Relaxed structures from a DFT study of the reaction H(g) + SiH3* → SiH2* + H2(g) (abstraction by a radical) at a surface C atom on otherwise H-covered 4H-SiC(000-1); a neighbouring C bears H

They can include metastable forms, forms that only their symmetry keeps from distorting, and reference structures, such as a clean host or a free molecule. Many lattices were held, and may come from another functional. Learned potentials proposed many of the starting structures, and made any amorphous part.

A slab (48 C, 26 H and 49 Si atoms), relaxed in r2SCAN+rVV10 with the first 36 atoms held:
123
Lattice="10.6518 0 0 -5.3259 9.2247 0 0 0 27.5" pbc="T T F"
H 3.551 0 6
H 8.877 0 6
H 0.888 1.538 6
H 6.213 1.538 6
H -1.775 3.075 6
H 3.551 3.075 6
H 0.888 4.612 6
H 6.213 4.612 6
H -1.775 6.15 6
H 3.551 6.15 6
H -4.438 7.687 6
H 0.888 7.687 6
Si 3.551 0 7.49
Si 8.877 0 7.49
Si 0.888 1.538 7.49
Si 6.213 1.538 7.49
Si -1.775 3.075 7.49
Si 3.551 3.075 7.49
Si 0.888 4.612 7.49
Si 6.213 4.612 7.49
Si -1.775 6.15 7.49
Si 3.551 6.15 7.49
Si -4.438 7.687 7.49
Si 0.888 7.687 7.49
C 0 0 8.117
C 5.326 0 8.117
C 2.663 1.538 8.117
C 7.989 1.538 8.117
C 0 3.075 8.117
C 5.326 3.075 8.117
C -2.663 4.612 8.117
C 2.663 4.612 8.117
C 0 6.15 8.117
C 5.326 6.15 8.117
C -2.663 7.687 8.117
C 2.663 7.687 8.117
Si 0 0.001 10.006
Si 5.326 0 10.007
Si 2.663 1.538 10.008
Si 7.988 1.538 10.007
Si 0 3.075 10.007
Si 5.325 3.075 10.008
Si -2.663 4.612 10.007
Si 2.663 4.612 10.007
Si 0 6.149 10.007
Si 5.326 6.15 10.007
Si -2.663 7.687 10.007
Si 2.663 7.687 10.007
C 3.551 0.001 10.642
C 8.877 0 10.639
C 0.888 1.538 10.642
C 6.212 1.537 10.642
C -1.776 3.075 10.639
C 3.551 3.075 10.643
C 0.888 4.611 10.642
C 6.213 4.612 10.642
C -1.775 6.15 10.639
C 3.551 6.149 10.641
C -4.438 7.688 10.639
C 0.888 7.687 10.639
Si 3.55 0 12.525
Si 8.877 0 12.521
Si 0.888 1.537 12.525
Si 6.214 1.538 12.525
Si -1.776 3.075 12.522
Si 3.551 3.075 12.527
Si 0.889 4.613 12.526
Si 6.214 4.612 12.525
Si -1.775 6.15 12.522
Si 3.55 6.149 12.525
Si -4.438 7.688 12.522
Si 0.888 7.687 12.521
C 1.775 -0.001 13.153
C 7.102 -0.001 13.15
C -0.888 1.538 13.15
C 4.437 1.539 13.16
C 1.778 3.075 13.16
C 7.102 3.075 13.153
C -0.888 4.612 13.151
C 4.437 4.61 13.16
C -3.551 6.15 13.151
C 1.775 6.15 13.153
C -0.887 7.687 13.151
C 4.439 7.688 13.15
Si -0.889 1.538 15.039
Si 7.103 3.075 15.043
Si -0.889 4.612 15.04
Si -3.55 6.151 15.04
Si 1.775 6.151 15.043
Si -0.886 7.687 15.04
Si 4.439 7.688 15.039
Si -3.551 9.223 15.043
Si 1.776 9.224 15.039
Si 4.439 1.537 15.052
Si 1.774 3.075 15.052
Si 4.439 4.614 15.052
C 8.877 0 15.635
C 0.885 1.536 15.636
C 6.217 1.536 15.636
C -1.774 3.075 15.638
C 0.886 4.614 15.638
C 6.216 4.613 15.638
C -1.775 6.15 15.636
C 3.551 6.153 15.636
C -4.438 7.687 15.637
C 0.888 7.688 15.638
C -1.776 9.222 15.638
C 3.551 3.075 15.702
H 8.877 0 16.738
H 0.872 1.525 16.738
H 6.233 1.53 16.738
H -1.773 3.074 16.74
H 0.873 4.625 16.74
H 6.231 4.619 16.74
H -1.775 6.15 16.739
H 3.548 6.17 16.738
H 0.888 7.689 16.74
H 6.212 7.685 16.74
H -1.778 9.207 16.74
Si 3.551 3.076 17.562
H 2.809 1.918 18.132
H 4.925 3.013 18.131
H 2.919 4.297 18.13

A slab (48 C, 27 H and 49 Si atoms, net moment 1 μB), relaxed in r2SCAN+rVV10 with the first 36 atoms held:
124
Lattice="10.6518 0 0 -5.3259 9.2247 0 0 0 27.5" pbc="T T F"
H 3.551 0 6
H 8.877 0 6
H 0.888 1.538 6
H 6.213 1.538 6
H -1.775 3.075 6
H 3.551 3.075 6
H 0.888 4.612 6
H 6.213 4.612 6
H -1.775 6.15 6
H 3.551 6.15 6
H -4.438 7.687 6
H 0.888 7.687 6
Si 3.551 0 7.49
Si 8.877 0 7.49
Si 0.888 1.538 7.49
Si 6.213 1.538 7.49
Si -1.775 3.075 7.49
Si 3.551 3.075 7.49
Si 0.888 4.612 7.49
Si 6.213 4.612 7.49
Si -1.775 6.15 7.49
Si 3.551 6.15 7.49
Si -4.438 7.687 7.49
Si 0.888 7.687 7.49
C 0 0 8.117
C 5.326 0 8.117
C 2.663 1.538 8.117
C 7.989 1.538 8.117
C 0 3.075 8.117
C 5.326 3.075 8.117
C -2.663 4.612 8.117
C 2.663 4.612 8.117
C 0 6.15 8.117
C 5.326 6.15 8.117
C -2.663 7.687 8.117
C 2.663 7.687 8.117
Si 0 0.001 10.007
Si 5.326 0 10.007
Si 2.663 1.538 10.008
Si 7.988 1.538 10.007
Si 0 3.075 10.007
Si 5.325 3.075 10.008
Si -2.663 4.612 10.006
Si 2.663 4.612 10.007
Si 0 6.149 10.007
Si 5.326 6.15 10.007
Si -2.663 7.688 10.007
Si 2.663 7.687 10.007
C 3.551 0.001 10.642
C 8.877 0 10.64
C 0.888 1.538 10.642
C 6.212 1.538 10.642
C -1.776 3.075 10.64
C 3.55 3.075 10.643
C 0.888 4.612 10.642
C 6.213 4.612 10.641
C -1.775 6.15 10.64
C 3.551 6.149 10.642
C -4.438 7.688 10.64
C 0.888 7.687 10.64
Si 3.55 0 12.526
Si 8.877 0 12.522
Si 0.888 1.538 12.526
Si 6.213 1.538 12.526
Si -1.775 3.075 12.522
Si 3.55 3.075 12.528
Si 0.888 4.613 12.526
Si 6.214 4.612 12.525
Si -1.775 6.15 12.522
Si 3.55 6.15 12.525
Si -4.438 7.688 12.522
Si 0.887 7.688 12.522
C 1.775 -0.001 13.153
C 7.101 0 13.151
C -0.888 1.538 13.152
C 4.437 1.54 13.161
C 1.778 3.075 13.162
C 7.102 3.075 13.152
C -0.888 4.612 13.152
C 4.437 4.611 13.16
C -3.55 6.151 13.151
C 1.775 6.151 13.153
C -0.887 7.687 13.152
C 4.439 7.688 13.152
Si 7.101 0 15.041
Si -0.888 1.537 15.042
Si 7.105 3.075 15.042
Si -0.888 4.613 15.042
Si -3.55 6.151 15.04
Si 1.774 6.153 15.043
Si -0.888 7.688 15.041
Si 4.438 7.688 15.041
Si -3.552 9.222 15.043
Si 4.438 1.538 15.053
Si 1.775 3.075 15.055
Si 4.438 4.613 15.053
C 8.876 0 15.638
C 0.887 1.535 15.639
C 6.216 1.538 15.636
C -1.773 3.075 15.639
C 0.887 4.616 15.639
C 6.216 4.613 15.635
C -1.775 6.15 15.637
C 3.548 6.152 15.638
C 0.887 7.689 15.639
C 6.213 7.686 15.638
C -1.778 9.223 15.639
C 3.551 3.076 15.7
H 8.875 0 16.741
H 0.873 1.527 16.741
H 6.23 1.529 16.739
H -1.775 3.075 16.742
H 0.872 4.623 16.741
H 6.23 4.622 16.738
H -1.776 6.15 16.74
H 3.55 6.168 16.74
H 0.886 7.691 16.741
H 6.213 7.684 16.741
H -1.776 9.208 16.74
Si 3.558 3.076 17.563
H 4.257 1.891 18.134
H 2.186 3.064 18.142
H 4.236 4.273 18.134
H 6.856 3.123 18.36

A slab (48 C, 27 H and 49 Si atoms, net moment 1 μB), relaxed in r2SCAN+rVV10 with the first 36 atoms held:
124
Lattice="10.6518 0 0 -5.3259 9.2247 0 0 0 27.5" pbc="T T F"
H 3.551 0 6
H 8.877 0 6
H 0.888 1.538 6
H 6.213 1.538 6
H -1.775 3.075 6
H 3.551 3.075 6
H 0.888 4.612 6
H 6.213 4.612 6
H -1.775 6.15 6
H 3.551 6.15 6
H -4.438 7.687 6
H 0.888 7.687 6
Si 3.551 0 7.49
Si 8.877 0 7.49
Si 0.888 1.538 7.49
Si 6.213 1.538 7.49
Si -1.775 3.075 7.49
Si 3.551 3.075 7.49
Si 0.888 4.612 7.49
Si 6.213 4.612 7.49
Si -1.775 6.15 7.49
Si 3.551 6.15 7.49
Si -4.438 7.687 7.49
Si 0.888 7.687 7.49
C 0 0 8.117
C 5.326 0 8.117
C 2.663 1.538 8.117
C 7.989 1.538 8.117
C 0 3.075 8.117
C 5.326 3.075 8.117
C -2.663 4.612 8.117
C 2.663 4.612 8.117
C 0 6.15 8.117
C 5.326 6.15 8.117
C -2.663 7.687 8.117
C 2.663 7.687 8.117
Si 0 0 10.007
Si 5.326 0 10.007
Si 2.663 1.538 10.008
Si 7.988 1.537 10.007
Si 0 3.075 10.008
Si 5.326 3.075 10.008
Si -2.663 4.612 10.006
Si 2.663 4.612 10.007
Si 0 6.149 10.007
Si 5.326 6.15 10.007
Si -2.663 7.688 10.007
Si 2.663 7.687 10.007
C 3.551 0.001 10.641
C 8.876 0 10.64
C 0.888 1.538 10.642
C 6.213 1.537 10.642
C -1.776 3.075 10.64
C 3.55 3.075 10.643
C 0.888 4.612 10.642
C 6.213 4.612 10.641
C -1.775 6.15 10.64
C 3.551 6.149 10.641
C -4.438 7.688 10.64
C 0.888 7.687 10.64
Si 3.55 -0.001 12.525
Si 8.876 0 12.522
Si 0.887 1.536 12.526
Si 6.214 1.538 12.526
Si -1.776 3.075 12.523
Si 3.55 3.075 12.526
Si 0.888 4.613 12.526
Si 6.215 4.612 12.525
Si -1.775 6.149 12.522
Si 3.55 6.15 12.525
Si -4.438 7.687 12.523
Si 0.888 7.687 12.523
C 1.775 -0.001 13.153
C 7.101 -0.001 13.152
C -0.889 1.537 13.152
C 4.437 1.539 13.157
C 1.777 3.075 13.161
C 7.102 3.075 13.154
C -0.888 4.612 13.152
C 4.437 4.611 13.157
C -3.55 6.15 13.152
C 1.775 6.15 13.154
C -0.887 7.686 13.152
C 4.439 7.688 13.152
Si 4.441 1.534 15.047
Si 9.763 1.537 15.042
Si 7.104 3.075 15.045
Si -0.889 4.612 15.042
Si 4.441 4.615 15.047
Si -3.549 6.15 15.043
Si 1.776 6.15 15.045
Si -0.886 7.686 15.041
Si 4.439 7.688 15.041
Si -3.551 9.223 15.044
Si 1.776 9.224 15.043
Si 1.77 3.074 15.054
C 8.877 0 15.639
C 0.886 1.535 15.639
C 6.216 1.537 15.639
C -1.773 3.074 15.641
C 0.886 4.614 15.64
C 6.216 4.612 15.637
C -1.775 6.15 15.639
C 3.552 6.151 15.637
C -4.438 7.686 15.639
C 0.888 7.687 15.639
C -1.775 9.223 15.636
C 3.554 3.075 15.693
H 8.877 0 16.742
H 0.877 1.527 16.741
H 6.22 1.537 16.742
H -1.772 3.074 16.743
H 0.878 4.621 16.742
H 6.222 4.616 16.74
H -1.775 6.149 16.741
H 3.554 6.163 16.738
H 0.887 7.688 16.742
H 6.212 7.685 16.742
H -1.774 9.21 16.738
Si 3.588 3.074 17.549
H 2.956 1.876 18.174
H 2.977 4.282 18.174
H 6.729 3.185 18.836
H 7.382 3.171 19.198

A slab (48 C, 27 H and 49 Si atoms, net moment 1 μB), relaxed in r2SCAN+rVV10 with the first 36 atoms held:
124
Lattice="10.6518 0 0 -5.3259 9.2247 0 0 0 27.5" pbc="T T F"
H 3.551 0 6
H 8.877 0 6
H 0.888 1.538 6
H 6.213 1.538 6
H -1.775 3.075 6
H 3.551 3.075 6
H 0.888 4.612 6
H 6.213 4.612 6
H -1.775 6.15 6
H 3.551 6.15 6
H -4.438 7.687 6
H 0.888 7.687 6
Si 3.551 0 7.49
Si 8.877 0 7.49
Si 0.888 1.538 7.49
Si 6.213 1.538 7.49
Si -1.775 3.075 7.49
Si 3.551 3.075 7.49
Si 0.888 4.612 7.49
Si 6.213 4.612 7.49
Si -1.775 6.15 7.49
Si 3.551 6.15 7.49
Si -4.438 7.687 7.49
Si 0.888 7.687 7.49
C 0 0 8.117
C 5.326 0 8.117
C 2.663 1.538 8.117
C 7.989 1.538 8.117
C 0 3.075 8.117
C 5.326 3.075 8.117
C -2.663 4.612 8.117
C 2.663 4.612 8.117
C 0 6.15 8.117
C 5.326 6.15 8.117
C -2.663 7.687 8.117
C 2.663 7.687 8.117
Si 0 0.001 10.006
Si 5.326 0 10.007
Si 2.663 1.538 10.008
Si 7.988 1.537 10.007
Si 0 3.075 10.007
Si 5.325 3.075 10.008
Si -2.663 4.612 10.007
Si 2.663 4.612 10.007
Si 0 6.149 10.007
Si 5.326 6.15 10.007
Si -2.663 7.687 10.007
Si 2.663 7.687 10.007
C 3.551 0.001 10.641
C 8.877 0 10.639
C 0.888 1.538 10.641
C 6.212 1.537 10.641
C -1.776 3.075 10.639
C 3.551 3.075 10.643
C 0.888 4.612 10.641
C 6.213 4.612 10.641
C -1.775 6.15 10.638
C 3.551 6.149 10.641
C -4.438 7.688 10.639
C 0.888 7.687 10.639
Si 3.55 0 12.525
Si 8.877 0 12.522
Si 0.888 1.537 12.525
Si 6.214 1.538 12.525
Si -1.776 3.075 12.521
Si 3.551 3.075 12.527
Si 0.889 4.613 12.525
Si 6.214 4.612 12.525
Si -1.775 6.15 12.521
Si 3.55 6.149 12.525
Si -4.438 7.688 12.521
Si 0.888 7.687 12.521
C 7.102 -0.001 13.15
C -0.888 4.612 13.149
C -3.55 6.151 13.149
C -0.887 7.687 13.149
C 1.775 0 13.152
C -0.888 1.537 13.15
C 4.437 1.54 13.159
C 1.778 3.075 13.159
C 7.102 3.075 13.152
C 4.437 4.61 13.159
C 1.775 6.15 13.152
C 4.439 7.688 13.15
Si -0.888 1.537 15.04
Si 7.103 3.075 15.043
Si -0.889 4.613 15.038
Si -3.55 6.152 15.037
Si 1.775 6.151 15.043
Si -0.887 7.686 15.038
Si 4.439 7.688 15.04
Si -3.551 9.223 15.043
Si 1.776 9.224 15.039
Si 4.438 1.536 15.05
Si 1.774 3.075 15.051
Si 4.438 4.614 15.051
C 8.876 0 15.635
C 0.886 1.536 15.637
C 6.215 1.536 15.636
C -1.773 3.075 15.635
C 0.885 4.614 15.635
C 6.216 4.615 15.633
C -1.775 6.15 15.634
C 3.55 6.152 15.637
C -4.438 7.686 15.636
C 0.887 7.688 15.636
C -1.776 9.221 15.635
C 3.551 3.075 15.7
H 8.876 0.002 16.738
H 0.873 1.526 16.739
H 6.232 1.529 16.738
H -1.771 3.076 16.738
H 0.871 4.624 16.736
H 6.231 4.623 16.735
H -1.776 6.149 16.737
H 3.548 6.167 16.739
H 0.886 7.689 16.739
H 6.214 7.684 16.739
H -1.777 9.205 16.736
Si 3.553 3.075 17.56
H 2.933 1.849 18.131
H 4.932 3.148 18.124
H 2.806 4.229 18.13
H 7.148 3.095 18.336

A slab (48 C, 25 H and 49 Si atoms, net moment 1 μB), relaxed in r2SCAN+rVV10 with the first 36 atoms held:
122
Lattice="10.6518 0 0 -5.3259 9.2247 0 0 0 27.5" pbc="T T F"
H 3.551 0 6
H 8.877 0 6
H 0.888 1.538 6
H 6.213 1.538 6
H -1.775 3.075 6
H 3.551 3.075 6
H 0.888 4.612 6
H 6.213 4.612 6
H -1.775 6.15 6
H 3.551 6.15 6
H -4.438 7.687 6
H 0.888 7.687 6
Si 3.551 0 7.49
Si 8.877 0 7.49
Si 0.888 1.538 7.49
Si 6.213 1.538 7.49
Si -1.775 3.075 7.49
Si 3.551 3.075 7.49
Si 0.888 4.612 7.49
Si 6.213 4.612 7.49
Si -1.775 6.15 7.49
Si 3.551 6.15 7.49
Si -4.438 7.687 7.49
Si 0.888 7.687 7.49
C 0 0 8.117
C 5.326 0 8.117
C 2.663 1.538 8.117
C 7.989 1.538 8.117
C 0 3.075 8.117
C 5.326 3.075 8.117
C -2.663 4.612 8.117
C 2.663 4.612 8.117
C 0 6.15 8.117
C 5.326 6.15 8.117
C -2.663 7.687 8.117
C 2.663 7.687 8.117
Si 0 0 10.006
Si 5.325 0 10.007
Si 2.663 1.537 10.007
Si 7.988 1.538 10.007
Si 0 3.075 10.007
Si 5.325 3.075 10.008
Si -2.664 4.612 10.006
Si 2.663 4.612 10.007
Si 0 6.149 10.007
Si 5.326 6.15 10.007
Si -2.663 7.687 10.007
Si 2.663 7.687 10.007
C 3.551 0 10.641
C 8.876 0 10.639
C 0.888 1.538 10.641
C 6.212 1.537 10.641
C -1.776 3.075 10.64
C 3.55 3.075 10.642
C 0.888 4.612 10.641
C 6.213 4.612 10.641
C -1.776 6.149 10.64
C 3.551 6.149 10.641
C -4.438 7.687 10.64
C 0.887 7.687 10.64
Si 3.55 -0.001 12.525
Si 8.876 0 12.522
Si 0.887 1.536 12.525
Si 6.213 1.537 12.525
Si 3.549 3.075 12.526
Si 8.875 3.075 12.522
Si 0.887 4.613 12.525
Si 6.214 4.612 12.525
Si -1.776 6.149 12.522
Si 3.549 6.15 12.524
Si -4.439 7.687 12.523
Si 0.887 7.687 12.522
C 1.775 -0.001 13.153
C 4.436 1.539 13.157
C 9.762 1.537 13.151
C 1.776 3.075 13.159
C 7.101 3.075 13.153
C -0.889 4.612 13.151
C 4.436 4.61 13.157
C -3.551 6.15 13.152
C 1.775 6.15 13.153
C -0.888 7.686 13.151
C 4.438 7.687 13.151
C 1.775 9.224 13.152
Si 4.439 1.535 15.048
Si 9.762 1.537 15.041
Si 7.102 3.075 15.043
Si -0.89 4.612 15.041
Si 4.439 4.615 15.048
Si -3.551 6.15 15.043
Si 1.774 6.151 15.044
Si -0.887 7.686 15.041
Si 4.438 7.688 15.041
Si -3.552 9.223 15.044
Si 1.775 9.224 15.043
Si 1.77 3.075 15.053
C 8.876 -0.001 15.638
C 0.884 1.535 15.637
C 6.215 1.537 15.637
C -1.775 3.074 15.638
C 0.884 4.614 15.638
C 6.215 4.612 15.638
C -1.775 6.15 15.638
C 3.55 6.152 15.637
C 0.887 7.687 15.639
C 6.212 7.686 15.639
C -1.776 9.222 15.637
C 3.552 3.075 15.693
H 8.876 -0.001 16.74
H 0.874 1.527 16.739
H 6.218 1.539 16.74
H -1.774 3.074 16.741
H 0.876 4.621 16.74
H 6.217 4.61 16.741
H -1.774 6.149 16.741
H 3.55 6.165 16.738
H 0.886 7.688 16.742
H 6.211 7.687 16.742
H -1.776 9.21 16.739
Si 3.568 3.076 17.55
H 2.918 1.884 18.165
H 2.956 4.289 18.165
